Relaxed structures: Cmcm YGe(001) on P63mc ZnO(10-10)

3 cells of YGe(001) on 4 of ZnO(10-10), with [310] along [2-42-3]; the film is strained by +0.8% and −2.6% in the plane and +0.5% along its normal. The learned potential PET-MAD placed the film on the substrate, for up to three pairs of terminations. DFT then relaxed up to 6 Å on each side of the interface, with the rest of the substrate held and the rest of the film rigid, and the same atoms of each slab alone.

The interface (18 Ge, 64 O, 18 Y and 64 Zn atoms), relaxed in r2SCAN+rVV10:
164
Lattice="6.4641 5.2019 0 -6.4641 5.2019 0 0 0 46.08" pbc="T T F"
O -1.619 3.217 6.712
O 1.613 3.217 6.712
O -1.619 8.418 6.712
O 1.613 8.418 6.712
Zn -4.855 5.027 7.036
Zn -1.623 5.027 7.036
Zn 1.609 5.027 7.036
Zn 4.841 5.027 7.036
Zn -3.235 2.608 7.514
Zn -0.003 2.608 7.514
Zn 3.229 2.608 7.514
Zn -0.003 7.809 7.514
O -0.007 0.644 7.641
O -3.239 5.846 7.641
O -0.007 5.845 7.641
O 3.225 5.846 7.641
O -3.233 3.234 9.47
O -0.001 3.234 9.47
O 3.231 3.235 9.47
Zn -3.234 5.194 9.543
Zn -0.002 5.194 9.543
Zn 3.231 5.194 9.543
O -0.001 8.436 9.47
Zn -0.002 10.396 9.543
Zn -1.617 2.624 10.388
Zn 1.615 2.624 10.388
O -4.849 5.846 10.419
O -1.617 5.846 10.419
O 1.615 5.846 10.419
O 4.847 5.846 10.419
Zn -1.617 7.826 10.388
Zn 1.615 7.826 10.388
O -1.616 3.228 12.274
O 1.616 3.228 12.274
Zn -4.848 5.204 12.274
Zn -1.616 5.204 12.274
Zn 1.616 5.204 12.274
Zn 4.848 5.204 12.274
O -1.616 8.43 12.274
O 1.616 8.43 12.274
O 0 0.627 13.207
Zn -3.232 2.603 13.207
Zn 0 2.603 13.207
Zn 3.232 2.603 13.207
O -3.232 5.829 13.207
O 0 5.829 13.207
O 3.232 5.829 13.207
Zn 0 7.805 13.207
Zn 0 0.002 15.073
O -3.232 3.228 15.073
O 0 3.228 15.073
O 3.232 3.228 15.073
Zn -3.232 5.204 15.073
Zn 0 5.204 15.073
Zn 3.232 5.204 15.073
O 0 8.43 15.073
Zn -1.616 2.603 16.006
Zn 1.616 2.603 16.006
O -4.848 5.829 16.006
O -1.616 5.829 16.006
O 1.616 5.829 16.006
O 4.848 5.829 16.006
Zn -1.616 7.805 16.006
Zn 1.616 7.805 16.006
O -1.616 3.228 17.872
O 1.616 3.228 17.872
Zn -4.848 5.204 17.872
Zn -1.616 5.204 17.872
Zn 1.616 5.204 17.872
Zn 4.848 5.204 17.872
O -1.616 8.43 17.872
O 1.616 8.43 17.872
O 0 0.627 18.805
Zn -3.232 2.603 18.805
Zn 0 2.603 18.805
Zn 3.232 2.603 18.805
O -3.232 5.829 18.805
O 0 5.829 18.805
O 3.232 5.829 18.805
Zn 0 7.805 18.805
Zn 0 0.002 20.671
O -3.232 3.228 20.671
O 0 3.228 20.671
O 3.232 3.228 20.671
Zn -3.232 5.204 20.671
Zn 0 5.204 20.671
Zn 3.232 5.204 20.671
O 0 8.43 20.671
Zn -1.616 2.603 21.604
Zn 1.616 2.603 21.604
O -4.848 5.829 21.604
O -1.616 5.829 21.604
O 1.616 5.829 21.604
O 4.848 5.829 21.604
Zn -1.616 7.805 21.604
Zn 1.616 7.805 21.604
O -1.629 3.247 23.449
O 1.632 3.247 23.45
Zn -4.818 5.166 23.43
Zn 4.821 5.166 23.429
Zn -1.618 5.219 23.483
Zn 1.621 5.218 23.483
O -1.625 8.397 23.494
O 1.627 8.398 23.493
O 0.001 0.65 24.265
Zn -3.197 2.593 24.425
Zn 0.001 2.638 24.354
Zn 3.2 2.592 24.426
O -3.256 5.814 24.427
O 0.002 5.807 24.447
O 3.259 5.815 24.425
Zn 0.002 7.766 24.403
Zn 0.001 0.034 26.049
O 0.001 3.199 26.203
O -3.159 3.207 26.292
O 3.165 3.208 26.293
Zn -3.336 5.185 26.278
Zn 0.004 5.158 26.326
Zn 3.342 5.188 26.275
O 0.003 8.451 26.274
O -1.679 5.833 27.183
O 1.686 5.833 27.183
Zn -1.623 7.865 27.235
Zn 1.629 7.865 27.235
Zn -1.564 2.62 27.346
Zn 1.569 2.62 27.341
O -4.975 5.808 27.264
O 4.98 5.807 27.27
Y 0.01 0.064 28.948
Y -2.113 5.305 29.255
Y 2.142 5.303 29.252
Ge 0.013 3.09 29.364
Ge -2.208 8.255 29.542
Ge 2.239 8.257 29.537
Ge -4.337 4.734 31.34
Ge 0.015 4.72 31.306
Ge 4.364 4.735 31.341
Y -2.114 2.407 31.414
Y 2.142 2.406 31.416
Y 0.015 7.63 31.422
Y 0.014 0.091 33.373
Ge 0.014 2.946 33.41
Y -2.14 5.283 33.367
Y 2.168 5.283 33.367
Ge -2.148 8.157 33.392
Ge 2.178 8.157 33.392
Y -2.139 2.465 35.348
Y 2.17 2.465 35.348
Ge -4.296 4.774 35.334
Ge 0.013 4.774 35.334
Ge 4.323 4.774 35.334
Y 0.015 7.667 35.348
Y 0.015 0.121 37.357
Ge 0.015 3.02 37.365
Y -2.139 5.323 37.357
Y 2.17 5.323 37.357
Ge -2.14 8.222 37.365
Ge 2.169 8.222 37.365
Y -2.139 2.498 39.33
Y 2.17 2.498 39.33
Y 0.016 7.699 39.33
Ge -4.292 4.577 39.378
Ge 0.017 4.577 39.378
Ge 4.327 4.577 39.378

The strained slab of Cmcm YGe(001) alone (18 Ge and 18 Y atoms), relaxed in r2SCAN+rVV10:
36
Lattice="6.4641 5.2019 0 -6.4641 5.2019 0 0 0 23.04" pbc="T T F"
Ge 0.018 3.117 6.479
Ge -2.137 8.319 6.479
Ge 2.172 8.319 6.479
Y -2.137 5.181 6.572
Y 2.172 5.181 6.572
Y 0.018 10.383 6.572
Y -2.137 2.343 8.529
Y 2.172 2.343 8.529
Ge -4.292 4.611 8.521
Ge 0.018 4.611 8.521
Ge 4.327 4.611 8.521
Y 0.018 7.545 8.529
Y 0.017 0.022 10.513
Ge 0.018 2.893 10.537
Y -2.138 5.223 10.513
Y 2.172 5.223 10.513
Ge -2.137 8.095 10.537
Ge 2.173 8.095 10.537
Y -2.136 2.383 12.503
Y 2.173 2.383 12.503
Ge -4.293 4.692 12.489
Ge 0.016 4.692 12.489
Ge 4.326 4.692 12.489
Y 0.018 7.585 12.503
Y 0.018 0.039 14.513
Ge 0.018 2.938 14.52
Y -2.136 5.24 14.513
Y 2.173 5.24 14.513
Ge -2.137 8.14 14.52
Ge 2.172 8.14 14.52
Y -2.136 2.415 16.485
Y 2.173 2.415 16.485
Ge -4.289 4.495 16.534
Ge 0.02 4.495 16.534
Ge 4.33 4.495 16.534
Y 0.019 7.617 16.485
